Relaxed structures: InAs0.9375Sb0.0625/AlAs0.125Sb0.875 on GaSb(001)

Each layer is strained to the substrate's lattice, and an alloy is one quasirandom cell.

A superlattice of the two layers (Al24As27In24Sb21), relaxed in r2SCAN:
96
Lattice="8.6394 0 0 0 8.6394 0 0 0 36.6331" pbc="T T T"
In 4.317 0.077 0.718
In 4.29 4.234 0.671
In 8.637 0.01 0.823
In 0.031 4.308 0.77
As 6.452 4.304 2.226
As 2.188 0.015 2.293
As 6.447 0.016 2.288
As 2.19 4.301 2.283
In 2.176 2.16 3.825
In 6.463 2.176 3.803
In 2.187 6.476 3.799
In 6.452 6.464 3.78
As 8.634 2.164 5.298
As 8.634 6.475 5.298
As 4.325 2.164 5.36
As 4.324 6.474 5.354
In 8.637 0.013 6.823
In -0.001 4.306 6.829
In 4.32 4.32 6.888
In 4.322 8.637 6.881
As 2.137 0.019 8.382
As 6.503 0.02 8.381
As 2.136 4.3 8.384
As 6.503 4.299 8.382
In 2.07 6.477 9.873
In 6.57 6.479 9.865
In 2.154 2.162 9.956
In 6.485 2.16 9.951
As 4.324 2.166 11.495
As 8.635 2.165 11.491
Sb 4.325 6.474 11.493
As 8.635 6.474 11.491
In 8.638 0.003 13.015
In 8.625 4.316 13.036
In 4.322 0.087 13.111
In 4.338 4.234 13.132
As 2.132 0.014 14.579
As 6.508 0.015 14.592
As 2.134 4.306 14.587
As 6.51 4.306 14.649
In 2.132 2.158 16.112
In 2.145 6.482 16.093
In 6.495 6.51 16.144
In 6.509 2.13 16.164
As 4.296 2.139 17.645
As 4.295 6.504 17.646
As 0.028 2.139 17.706
As 0.026 6.502 17.707
Al 4.308 4.321 18.891
Al 0.106 0.018 19.045
Al 4.222 0.003 18.983
Al 0.014 4.306 18.959
As 2.191 0.025 20.459
Sb 6.457 0.019 20.454
Sb 2.189 4.307 20.475
Sb 6.452 4.297 20.456
Al 2.177 6.594 21.869
Al 2.262 2.06 21.955
Al 6.364 2.152 22.041
Al 6.469 6.482 21.956
Sb 0.014 2.143 23.442
Sb 0.024 6.497 23.448
As 4.294 2.139 23.456
Sb 4.3 6.493 23.471
Al 4.318 0.105 24.923
Al 4.302 4.208 24.901
Al 8.638 0.006 25.007
Al 0.014 4.314 24.982
Sb 2.179 0.017 26.514
Sb 6.458 0.018 26.515
Sb 2.179 4.301 26.512
Sb 6.459 4.302 26.512
Al 6.481 2.145 28.097
Al 2.16 2.16 28.075
Al 2.175 6.479 28.051
Al 6.463 6.495 28.073
Sb 0.017 2.141 29.636
Sb 4.305 2.14 29.635
Sb 0.016 6.5 29.633
Sb 4.304 6.502 29.633
Al 4.315 4.321 31.141
Al 0.109 0.017 31.246
Al 4.218 0.002 31.227
Al 0.005 4.307 31.164
As 2.179 0.028 32.688
Sb 6.468 0.02 32.686
Sb 2.174 4.306 32.703
Sb 6.464 4.294 32.701
Al 2.161 6.598 34.099
Al 2.26 2.058 34.195
Al 6.485 6.485 34.198
Al 6.362 2.146 34.29
Sb 0.016 2.133 35.668
As 4.288 2.13 35.664
Sb 0.03 6.505 35.685
Sb 4.295 6.499 35.666
